Relaxed structures from a DFT study of these cases:
- H2O adsorbed on a full inhibitor layer of 2,2,6,6-tetramethyl-3,5-heptanedione (enol) (bound by Hthd → C11H19O2* + ½ H2; 1.3 per nm²) on bare W(110)
- the reaction C11H19O2* + H2O → Hthd + OH* at a full inhibitor layer of 2,2,6,6-tetramethyl-3,5-heptanedione (enol) (bound by Hthd → C11H19O2* + ½ H2; 1.3 per nm²) on bare W(110)

They can include metastable forms and reference structures, such as a clean host or a free molecule. Learned potentials proposed many of the starting structures, and made any amorphous part.

A slab (C22H40O5W84), relaxed in r2SCAN+rVV10 with the first 42 atoms held:
151
Lattice="12.9382 0 0 -5.9863 11.47 0 0 0 27.5" pbc="T T F"
W 3.862 0.273 6
W 11.586 0.819 6
W 6.373 1.365 6
W 1.159 1.912 6
W 8.883 2.458 6
W 3.669 3.004 6
W -1.545 3.55 6
W 6.179 4.096 6
W 0.965 4.643 6
W 8.69 5.189 6
W 3.476 5.735 6
W -1.738 6.281 6
W 5.986 6.827 6
W 0.772 7.374 6
W 8.497 7.92 6
W 3.283 8.466 6
W -1.931 9.012 6
W 5.793 9.558 6
W 0.579 10.104 6
W -4.635 10.651 6
W 3.09 11.197 6
W 0 0 8.235
W 7.724 0.546 8.235
W 2.51 1.092 8.235
W 10.235 1.639 8.235
W 5.021 2.185 8.235
W -0.193 2.731 8.235
W 7.531 3.277 8.235
W 2.317 3.823 8.235
W 10.042 4.37 8.235
W 4.828 4.916 8.235
W -0.386 5.462 8.235
W 7.338 6.008 8.235
W 2.124 6.554 8.235
W -3.09 7.101 8.235
W 4.635 7.647 8.235
W -0.579 8.193 8.235
W 7.145 8.739 8.235
W 1.931 9.285 8.235
W -3.283 9.832 8.235
W 4.441 10.378 8.235
W -0.772 10.924 8.235
W 3.869 0.263 10.445
W 6.367 1.374 10.446
W 5.983 6.823 10.448
W -1.927 9.003 10.44
W 0.575 10.118 10.445
W 11.578 0.827 10.469
W 1.153 1.905 10.512
W 8.867 2.444 10.481
W 3.661 3.004 10.475
W -1.533 3.564 10.454
W 6.182 4.102 10.472
W 0.962 4.639 10.486
W 8.689 5.188 10.459
W 3.478 5.74 10.48
W -1.742 6.274 10.476
W 0.775 7.364 10.479
W 8.512 7.93 10.483
W 3.287 8.479 10.512
W 5.8 9.55 10.474
W -4.631 10.667 10.52
W 3.083 11.181 10.523
W -0.769 10.93 12.547
W 10.277 1.686 12.61
W 5.051 2.184 12.613
W 7.535 3.302 12.645
W 10.027 4.355 12.584
W 4.833 4.934 12.616
W 7.324 6.026 12.605
W 2.099 6.521 12.639
W -0.614 8.205 12.589
W 7.105 8.695 12.615
W 2.65 1.112 12.727
W -0.169 2.7 12.677
W 2.36 3.858 12.67
W -0.396 5.445 12.712
W -3.112 7.076 12.652
W 4.622 7.674 12.694
W 1.794 9.259 12.739
W 4.499 10.416 12.716
W 6.904 11.427 12.715
W 7.667 0.552 12.773
W -3.22 9.814 12.759
O 9.933 0.398 14.201
O 0.545 1.288 14.237
O 7.443 9.983 14.216
O 3.978 9.1 14.27
C 1.889 1.182 14.745
C -4.159 9.947 14.742
C 2.03 10.532 14.734
C -3.54 11.287 14.721
C 8.603 0.42 14.751
H 2.68 3.895 14.841
C 2.626 9.179 14.751
H 2.07 6.397 14.914
H -1.533 5.619 15.027
O -0.569 5.479 15.065
H -3.214 7.333 15.1
H 7.582 3.029 15.155
H 9.37 3.096 15.184
H 0.895 3.694 15.196
H 7.941 7.289 15.213
H 1.078 10.51 15.249
H -2.583 11.289 15.226
H -0.203 6.343 15.31
H 3.776 6.727 15.353
H 4.313 2.177 15.524
H 0.253 8.227 15.493
C 1.905 3.535 15.565
C 8.486 2.771 15.737
C 2.742 6.846 15.68
C 8.852 7.599 15.73
C 2.18 2.091 15.938
C 8.527 1.273 16.034
C 2.37 8.29 15.973
C -4.073 9.097 16.027
H -1.912 9.313 16.11
H 6.376 0.999 16.171
H 10.664 1.419 16.405
C 3.643 1.991 16.373
H 2.043 4.187 16.43
C 0.895 8.334 16.38
H 6.733 9.042 16.444
H 2.597 6.233 16.573
H 8.436 3.345 16.668
H 8.934 7.019 16.655
C 7.257 0.928 16.816
H 3.889 1.021 16.806
H 0.22 1.693 16.808
C -2.775 9.405 16.778
C 9.777 1.006 16.89
H 4.285 8.819 16.865
H 0.62 9.272 16.864
C 7.649 9.405 16.914
H 3.963 11.41 17.035
C 1.268 1.712 17.115
H 3.846 2.75 17.132
H 0.679 7.53 17.09
H -5.404 10.477 17.076
C 3.233 8.765 17.152
H -2.779 10.407 17.209
H 1.313 11.395 17.246
H 1.535 0.73 17.507
H 2.914 9.751 17.49
H 7.129 1.637 17.637
H -2.647 8.692 17.596
H 9.667 1.478 17.87
H 1.377 2.436 17.926
H 7.76 8.916 17.886
H 3.14 8.075 17.993

A slab (C22H40O5W84), relaxed in r2SCAN+rVV10 with the first 42 atoms held:
151
Lattice="12.9382 0 0 -5.9863 11.47 0 0 0 27.5" pbc="T T F"
W 3.862 0.273 6
W 11.586 0.819 6
W 6.373 1.365 6
W 1.159 1.912 6
W 8.883 2.458 6
W 3.669 3.004 6
W -1.545 3.55 6
W 6.179 4.096 6
W 0.965 4.643 6
W 8.69 5.189 6
W 3.476 5.735 6
W -1.738 6.281 6
W 5.986 6.827 6
W 0.772 7.374 6
W 8.497 7.92 6
W 3.283 8.466 6
W -1.931 9.012 6
W 5.793 9.558 6
W 0.579 10.104 6
W -4.635 10.651 6
W 3.09 11.197 6
W 0 0 8.235
W 7.724 0.546 8.235
W 2.51 1.092 8.235
W 10.235 1.639 8.235
W 5.021 2.185 8.235
W -0.193 2.731 8.235
W 7.531 3.277 8.235
W 2.317 3.823 8.235
W 10.042 4.37 8.235
W 4.828 4.916 8.235
W -0.386 5.462 8.235
W 7.338 6.008 8.235
W 2.124 6.554 8.235
W -3.09 7.101 8.235
W 4.635 7.647 8.235
W -0.579 8.193 8.235
W 7.145 8.739 8.235
W 1.931 9.285 8.235
W -3.283 9.832 8.235
W 4.441 10.378 8.235
W -0.772 10.924 8.235
W 3.869 0.267 10.448
W 6.366 1.374 10.441
W -1.543 3.556 10.45
W -1.93 9.004 10.447
W 0.572 10.121 10.447
W 11.58 0.826 10.473
W 1.154 1.904 10.511
W 8.872 2.445 10.48
W 3.66 3.005 10.471
W 6.19 4.109 10.475
W 0.96 4.637 10.482
W 8.692 5.194 10.47
W 3.475 5.746 10.478
W -1.743 6.274 10.472
W 5.986 6.82 10.454
W 0.779 7.375 10.473
W 8.505 7.92 10.497
W 3.288 8.478 10.511
W 5.8 9.547 10.471
W -4.631 10.667 10.512
W 3.085 11.181 10.521
W -0.766 10.93 12.545
W 10.28 1.677 12.61
W 5.052 2.194 12.617
W 7.552 3.286 12.615
W 10.056 4.351 12.608
W 4.801 4.935 12.59
W -0.393 5.44 12.617
W -0.597 8.196 12.598
W 7.102 8.681 12.604
W 2.651 1.144 12.733
W -0.172 2.7 12.69
W 2.345 3.863 12.666
W 7.329 6.03 12.7
W 2.079 6.52 12.658
W -3.101 7.077 12.667
W 4.606 7.673 12.69
W 1.797 9.266 12.734
W 4.505 10.407 12.722
W 6.91 11.418 12.717
W 7.671 0.546 12.77
W -3.226 9.844 12.751
O 9.936 0.389 14.206
O 0.51 1.266 14.244
O 7.583 9.979 14.162
O 3.952 9.088 14.273
C -4.033 9.975 14.748
C 2.018 10.534 14.732
C -3.497 11.348 14.734
C 8.604 0.415 14.751
C 1.854 1.21 14.756
H 8.886 7.229 14.834
C 2.598 9.174 14.753
H 1.908 6.423 14.905
H 2.431 3.975 14.969
H 6.623 4.913 15.044
O 7.027 5.8 15.044
H 7.642 3.003 15.098
H 6.272 6.41 15.095
H 9.424 3.083 15.211
H 1.063 10.52 15.239
H -2.541 11.407 15.239
H 0.684 3.662 15.294
H 3.656 6.684 15.272
H -2.375 7.691 15.302
H 0.197 8.143 15.537
C 2.64 6.831 15.641
C -3.419 7.662 15.629
H 4.182 2.302 15.654
C 8.517 2.765 15.731
C 1.696 3.538 15.681
C 8.524 1.268 16.033
C 2.047 2.092 15.99
C 2.324 8.279 15.966
C -3.901 9.071 15.996
H 6.364 1.039 16.134
H 6.932 8.508 16.063
H 10.658 1.347 16.425
C 0.854 8.347 16.391
C 3.498 2.06 16.476
H 2.508 6.203 16.526
H -3.495 6.973 16.475
H -1.89 9.761 16.473
H 1.785 4.148 16.584
H 8.428 3.347 16.653
C 7.676 8.991 16.701
C 7.234 0.948 16.794
H 0.065 1.641 16.769
H 4.264 8.776 16.832
H 0.588 9.316 16.816
C 9.753 0.978 16.91
H 3.781 1.093 16.894
H 7.297 9.986 16.944
C -2.858 9.634 16.968
C 1.104 1.596 17.099
C 3.217 8.717 17.138
H 3.896 11.38 17.081
H 0.661 7.59 17.155
H 1.262 11.414 17.22
H 3.633 2.807 17.262
H 1.329 0.565 17.372
H -3.163 10.59 17.394
H 2.91 9.693 17.511
H 7.108 1.657 17.616
H 7.767 8.415 17.625
H -2.716 8.927 17.789
H 9.65 1.476 17.877
H 1.211 2.216 17.993
H 3.137 8.004 17.963

A slab (C22H38O4W84), relaxed in r2SCAN+rVV10 with the first 42 atoms held:
148
Lattice="12.9382 0 0 -5.9863 11.47 0 0 0 27.5" pbc="T T F"
W 3.862 0.273 6
W 11.586 0.819 6
W 6.373 1.365 6
W 1.159 1.912 6
W 8.883 2.458 6
W 3.669 3.004 6
W -1.545 3.55 6
W 6.179 4.096 6
W 0.965 4.643 6
W 8.69 5.189 6
W 3.476 5.735 6
W -1.738 6.281 6
W 5.986 6.827 6
W 0.772 7.374 6
W 8.497 7.92 6
W 3.283 8.466 6
W -1.931 9.012 6
W 5.793 9.558 6
W 0.579 10.104 6
W -4.635 10.651 6
W 3.09 11.197 6
W 0 0 8.235
W 7.724 0.546 8.235
W 2.51 1.092 8.235
W 10.235 1.639 8.235
W 5.021 2.185 8.235
W -0.193 2.731 8.235
W 7.531 3.277 8.235
W 2.317 3.823 8.235
W 10.042 4.37 8.235
W 4.828 4.916 8.235
W -0.386 5.462 8.235
W 7.338 6.008 8.235
W 2.124 6.554 8.235
W -3.09 7.101 8.235
W 4.635 7.647 8.235
W -0.579 8.193 8.235
W 7.145 8.739 8.235
W 1.931 9.285 8.235
W -3.283 9.832 8.235
W 4.441 10.378 8.235
W -0.772 10.924 8.235
W 3.868 0.261 10.447
W 6.367 1.374 10.445
W -1.542 3.556 10.448
W 5.983 6.821 10.448
W -1.926 9.004 10.446
W 0.573 10.117 10.447
W 11.579 0.828 10.473
W 1.153 1.902 10.512
W 8.868 2.447 10.485
W 3.661 3.004 10.474
W 6.184 4.103 10.473
W 0.962 4.637 10.483
W 8.69 5.189 10.462
W 3.479 5.741 10.483
W -1.742 6.275 10.473
W 0.78 7.373 10.474
W 8.512 7.931 10.485
W 3.288 8.476 10.513
W 5.8 9.549 10.473
W -4.63 10.667 10.52
W 3.085 11.181 10.52
W -0.772 10.924 12.546
W 10.275 1.686 12.61
W 5.046 2.185 12.609
W 7.544 3.304 12.649
W 10.052 4.355 12.608
W 4.832 4.936 12.62
W -0.391 5.442 12.62
W 7.327 6.024 12.608
W -3.103 7.074 12.65
W -0.605 8.192 12.609
W 7.104 8.692 12.611
W 2.647 1.119 12.731
W -0.178 2.706 12.69
W 2.355 3.86 12.662
W 2.085 6.517 12.662
W 4.619 7.672 12.691
W 1.793 9.259 12.732
W 4.494 10.417 12.717
W 6.899 11.431 12.717
W 7.666 0.554 12.766
W -3.225 9.825 12.766
O 9.909 0.394 14.197
O 7.473 9.983 14.196
O 0.504 1.284 14.25
O 3.937 9.094 14.252
C 8.579 0.416 14.749
C 1.851 1.202 14.749
C 2.588 9.177 14.749
C 2.002 10.532 14.731
C -3.547 11.318 14.731
C -4.137 9.963 14.75
H 2.468 3.971 14.892
H 1.966 6.409 14.894
H 7.574 3.031 15.128
H -3.126 7.35 15.127
H 9.365 3.093 15.189
H 8.021 7.284 15.19
H 1.048 10.51 15.241
H -2.593 11.34 15.24
H 0.724 3.667 15.279
H 3.711 6.711 15.28
H 4.229 2.32 15.528
H 0.208 8.061 15.528
C 1.748 3.544 15.63
C 2.687 6.835 15.632
C 8.469 2.771 15.725
C 8.917 7.608 15.725
C 8.496 1.274 16.028
C 2.107 2.105 15.958
C 2.33 8.274 15.958
C -4.052 9.105 16.028
H 6.341 1.017 16.139
H -1.898 9.366 16.141
H 10.631 1.388 16.418
C 3.579 2.076 16.376
C 0.858 8.306 16.376
H 6.751 8.989 16.416
H 1.876 4.174 16.514
H 2.56 6.205 16.515
H 8.404 3.35 16.651
H 8.984 7.029 16.651
C 7.213 0.939 16.795
H 3.878 1.108 16.781
H 0.184 1.574 16.839
H 4.253 8.804 16.841
H 0.559 9.274 16.779
C -2.771 9.443 16.796
C 9.732 0.999 16.899
C 7.649 9.378 16.899
C 1.232 1.647 17.135
C 3.204 8.732 17.136
H -5.438 10.444 17.064
H 3.894 11.402 17.062
H 3.749 2.822 17.156
H 0.687 7.56 17.156
H -2.802 10.446 17.226
H 1.256 11.406 17.225
H 1.561 0.674 17.5
H 2.877 9.705 17.501
H 7.082 1.649 17.614
H -2.638 8.733 17.615
H 9.62 1.486 17.871
H 7.76 8.887 17.87
H 1.309 2.358 17.961
H 3.126 8.021 17.962

A slab (C22H38O4W84), relaxed in r2SCAN+rVV10 with the first 42 atoms held:
148
Lattice="12.9382 0 0 -5.9863 11.47 0 0 0 27.5" pbc="T T F"
W 3.862 0.273 6
W 11.586 0.819 6
W 6.373 1.365 6
W 1.159 1.912 6
W 8.883 2.458 6
W 3.669 3.004 6
W -1.545 3.55 6
W 6.179 4.096 6
W 0.965 4.643 6
W 8.69 5.189 6
W 3.476 5.735 6
W -1.738 6.281 6
W 5.986 6.827 6
W 0.772 7.374 6
W 8.497 7.92 6
W 3.283 8.466 6
W -1.931 9.012 6
W 5.793 9.558 6
W 0.579 10.104 6
W -4.635 10.651 6
W 3.09 11.197 6
W 0 0 8.235
W 7.724 0.546 8.235
W 2.51 1.092 8.235
W 10.235 1.639 8.235
W 5.021 2.185 8.235
W -0.193 2.731 8.235
W 7.531 3.277 8.235
W 2.317 3.823 8.235
W 10.042 4.37 8.235
W 4.828 4.916 8.235
W -0.386 5.462 8.235
W 7.338 6.008 8.235
W 2.124 6.554 8.235
W -3.09 7.101 8.235
W 4.635 7.647 8.235
W -0.579 8.193 8.235
W 7.145 8.739 8.235
W 1.931 9.285 8.235
W -3.283 9.832 8.235
W 4.441 10.378 8.235
W -0.772 10.924 8.235
W 6.366 1.372 10.446
W -1.541 3.558 10.445
W -1.923 9.005 10.44
W 0.574 10.115 10.448
W 3.868 0.26 10.45
W 11.578 0.828 10.468
W 1.156 1.902 10.515
W 8.867 2.448 10.486
W 3.661 3.001 10.479
W 6.184 4.103 10.474
W 0.964 4.635 10.484
W 8.688 5.188 10.461
W 3.479 5.739 10.484
W -1.742 6.275 10.471
W 5.986 6.824 10.451
W 0.782 7.373 10.474
W 8.511 7.931 10.482
W 3.289 8.475 10.51
W 5.8 9.548 10.472
W -4.63 10.666 10.524
W 3.083 11.18 10.517
W 10.272 1.691 12.603
W 5.047 2.178 12.612
W 7.543 3.304 12.649
W 10.053 4.358 12.61
W 4.841 4.934 12.614
W -0.393 5.44 12.619
W 7.34 6.029 12.612
W -3.095 7.066 12.629
W -0.608 8.193 12.61
W 7.104 8.708 12.629
W -0.775 10.922 12.55
W 2.647 1.102 12.743
W -0.184 2.715 12.681
W 2.367 3.858 12.683
W 2.087 6.518 12.659
W 4.616 7.675 12.685
W 1.793 9.255 12.736
W 4.486 10.418 12.71
W 6.89 11.425 12.707
W 7.663 0.551 12.772
W -3.231 9.806 12.767
O 9.89 0.397 14.18
O 0.498 1.292 14.21
O 3.945 9.101 14.247
O 7.374 9.993 14.253
C -4.213 9.945 14.743
C 2 10.526 14.735
C -3.595 11.291 14.731
C 8.568 0.415 14.752
C 1.822 1.183 14.755
H 2.963 3.753 14.839
C 2.6 9.177 14.752
H 2.026 6.403 14.912
H 1.137 3.858 14.981
H 7.555 3.019 15.123
H 9.346 3.101 15.186
H 8.703 7.119 15.163
H 1.049 10.496 15.249
H 3.763 6.725 15.299
H -2.65 11.293 15.259
C 2.067 3.568 15.482
C 2.737 6.843 15.65
H 7.14 7.809 15.616
H 0.249 8.041 15.553
H -2.106 8.363 15.62
C 8.452 2.772 15.722
H 4.191 1.861 15.913
C 2.039 2.12 15.946
C 8.191 7.742 15.907
C 8.497 1.275 16.029
C 2.366 8.28 15.968
C -4.095 9.117 16.04
H 6.346 0.996 16.174
H 2.188 4.246 16.328
H 10.64 1.39 16.379
C 0.898 8.295 16.397
C -2.626 8.909 16.411
H -0.059 2.343 16.469
H 2.615 6.225 16.542
C 3.37 1.827 16.638
H 8.383 3.353 16.646
H -2.097 9.851 16.581
C 7.23 0.928 16.816
H 4.297 8.828 16.823
H 0.588 9.261 16.799
C 9.749 1.014 16.883
C 0.865 1.996 16.934
H 8.247 7.22 16.866
H 7.116 10.144 16.887
H 3.379 0.854 17.133
C 3.252 8.754 17.131
H 3.911 11.42 17.064
H 0.74 7.55 17.181
C -4.807 9.864 17.178
H 1.289 11.395 17.244
H 0.711 0.972 17.264
H -2.562 8.327 17.334
H 3.561 2.589 17.396
H -4.257 10.765 17.447
H 2.923 9.728 17.492
H 7.103 1.636 17.637
H 9.657 1.521 17.846
H 1.058 2.617 17.812
H 3.187 8.05 17.965
H 8.072 9.231 18.067

A slab (C11H20O3W84), relaxed in r2SCAN+rVV10 with the first 42 atoms held:
118
Lattice="12.9382 0 0 -5.9863 11.47 0 0 0 27.5" pbc="T T F"
W 3.862 0.273 6
W 11.586 0.819 6
W 6.373 1.365 6
W 1.159 1.912 6
W 8.883 2.458 6
W 3.669 3.004 6
W -1.545 3.55 6
W 6.179 4.096 6
W 0.965 4.643 6
W 8.69 5.189 6
W 3.476 5.735 6
W -1.738 6.281 6
W 5.986 6.827 6
W 0.772 7.374 6
W 8.497 7.92 6
W 3.283 8.466 6
W -1.931 9.012 6
W 5.793 9.558 6
W 0.579 10.104 6
W -4.635 10.651 6
W 3.09 11.197 6
W 0 0 8.235
W 7.724 0.546 8.235
W 2.51 1.092 8.235
W 10.235 1.639 8.235
W 5.021 2.185 8.235
W -0.193 2.731 8.235
W 7.531 3.277 8.235
W 2.317 3.823 8.235
W 10.042 4.37 8.235
W 4.828 4.916 8.235
W -0.386 5.462 8.235
W 7.338 6.008 8.235
W 2.124 6.554 8.235
W -3.09 7.101 8.235
W 4.635 7.647 8.235
W -0.579 8.193 8.235
W 7.145 8.739 8.235
W 1.931 9.285 8.235
W -3.283 9.832 8.235
W 4.441 10.378 8.235
W -0.772 10.924 8.235
W 3.862 0.271 10.47
W 11.596 0.839 10.488
W 6.362 1.364 10.452
W 1.164 1.912 10.458
W 8.867 2.442 10.485
W 3.668 3.007 10.468
W -1.543 3.549 10.455
W 6.181 4.099 10.477
W 0.955 4.619 10.485
W 8.684 5.186 10.468
W 3.482 5.742 10.482
W -1.742 6.274 10.468
W 5.986 6.822 10.466
W 0.781 7.373 10.473
W 8.495 7.915 10.47
W 3.292 8.472 10.52
W -1.936 9.004 10.467
W 5.793 9.545 10.468
W 0.571 10.116 10.451
W -4.635 10.651 10.465
W 3.089 11.179 10.528
W 2.546 1.093 12.616
W 10.278 1.681 12.61
W 5.034 2.171 12.612
W 7.53 3.291 12.638
W 2.338 3.795 12.609
W 10.029 4.377 12.605
W 4.825 4.925 12.624
W -0.424 5.461 12.604
W 7.32 6.03 12.637
W -3.111 7.086 12.636
W -0.604 8.192 12.624
W 7.163 8.73 12.607
W -3.276 9.814 12.637
W -0.792 10.917 12.598
W -5.921 11.454 12.587
W 2.085 6.488 12.666
W 4.622 7.65 12.699
W 1.807 9.261 12.728
W 4.549 10.393 12.739
W 7.664 0.533 12.767
W -0.201 2.717 12.912
O 9.967 0.373 14.208
O 3.912 9.053 14.235
C 8.632 0.401 14.744
C 2.571 9.163 14.748
C 2.025 10.532 14.739
O -0.136 2.712 14.828
H 1.773 6.439 14.798
H 7.703 3.065 15.126
H 9.489 3.042 15.171
H 3.555 6.607 15.182
H -0.819 3.206 15.294
H 1.072 10.538 15.252
C 2.541 6.782 15.539
H 0.137 8.173 15.531
C 8.585 2.759 15.719
C 2.279 8.231 15.928
C 8.545 1.263 16.02
H 6.372 1.092 16.101
H 2.371 6.108 16.383
C 0.819 8.341 16.372
H 10.681 1.253 16.458
H 8.554 3.339 16.645
C 7.236 0.982 16.764
H 4.25 8.604 16.791
H 0.588 9.309 16.817
C 9.746 0.934 16.921
H 0.615 7.578 17.126
C 3.203 8.59 17.103
H 3.836 11.332 17.105
H 1.236 11.452 17.2
H 2.944 9.568 17.507
H 7.123 1.698 17.58
H 9.641 1.441 17.883
H 3.093 7.857 17.905

A slab (C11H20O3W84), relaxed in r2SCAN+rVV10 with the first 42 atoms held:
118
Lattice="12.9382 0 0 -5.9863 11.47 0 0 0 27.5" pbc="T T F"
W 3.862 0.273 6
W 11.586 0.819 6
W 6.373 1.366 6
W 1.159 1.912 6
W 8.883 2.458 6
W 3.669 3.004 6
W -1.545 3.55 6
W 6.18 4.096 6
W 0.966 4.643 6
W 8.69 5.189 6
W 3.476 5.735 6
W -1.738 6.281 6
W 5.986 6.827 6
W 0.772 7.374 6
W 8.497 7.92 6
W 3.283 8.466 6
W -1.931 9.012 6
W 5.793 9.558 6
W 0.579 10.104 6
W -4.635 10.651 6
W 3.09 11.197 6
W 0 0 8.235
W 7.724 0.546 8.235
W 2.51 1.092 8.235
W 10.235 1.639 8.235
W 5.021 2.185 8.235
W -0.193 2.731 8.235
W 7.531 3.277 8.235
W 2.317 3.823 8.235
W 10.042 4.37 8.235
W 4.828 4.916 8.235
W -0.386 5.462 8.235
W 7.338 6.008 8.235
W 2.124 6.554 8.235
W -3.09 7.1 8.235
W 4.635 7.647 8.235
W -0.579 8.193 8.235
W 7.145 8.739 8.235
W 1.931 9.285 8.235
W -3.283 9.832 8.235
W 4.442 10.378 8.235
W -0.772 10.924 8.235
W -1.552 3.548 10.45
W 0.568 10.118 10.448
W 3.859 0.265 10.464
W 11.58 0.817 10.476
W 6.363 1.367 10.455
W 1.16 1.909 10.484
W 8.869 2.436 10.491
W 3.665 3 10.478
W 6.181 4.097 10.473
W 0.968 4.638 10.48
W 8.686 5.182 10.469
W 3.486 5.744 10.473
W -1.74 6.274 10.469
W 5.989 6.82 10.467
W 0.78 7.375 10.473
W 8.498 7.911 10.469
W 3.288 8.472 10.516
W -1.937 9 10.463
W 5.792 9.541 10.467
W -4.631 10.651 10.47
W 3.085 11.178 10.523
W 10.317 1.67 12.64
W 5.042 2.177 12.61
W 7.544 3.292 12.644
W 2.366 3.86 12.637
W 10.053 4.368 12.615
W 4.817 4.91 12.619
W -0.414 5.469 12.615
W 7.332 6.017 12.63
W -3.109 7.079 12.641
W -0.615 8.195 12.623
W 7.161 8.717 12.613
W -3.296 9.831 12.645
W -0.814 10.931 12.583
W 6.971 11.386 12.597
W 2.524 1.064 12.689
W -0.211 2.685 12.663
W 2.081 6.487 12.676
W 4.614 7.647 12.694
W 1.795 9.262 12.719
W 7.662 0.527 12.774
W 4.529 10.382 12.752
O 1.531 2.532 14.065
O 9.893 0.358 14.196
O 3.918 9.051 14.262
C 2.566 9.143 14.746
C 1.988 10.5 14.74
C 8.564 0.383 14.755
H 1.795 6.411 14.812
H 1.592 2.619 15.022
H 7.618 3.027 15.124
H 9.409 3.038 15.197
H 3.573 6.605 15.192
H 1.03 10.481 15.243
H 0.138 8.131 15.523
C 2.558 6.769 15.551
C 8.5 2.74 15.726
C 2.276 8.214 15.931
C 8.482 1.243 16.03
H 6.315 1.04 16.12
H 2.398 6.098 16.402
C 0.812 8.305 16.368
H 10.617 1.28 16.451
H 8.446 3.319 16.652
C 7.182 0.939 16.78
H 4.237 8.618 16.801
H 0.567 9.269 16.816
C 9.695 0.931 16.921
H 0.613 7.537 17.118
C 3.19 8.591 17.108
H 3.81 11.33 17.094
H 1.198 11.405 17.207
H 2.916 9.569 17.506
H 7.065 1.648 17.601
H 9.588 1.43 17.886
H 3.085 7.862 17.915
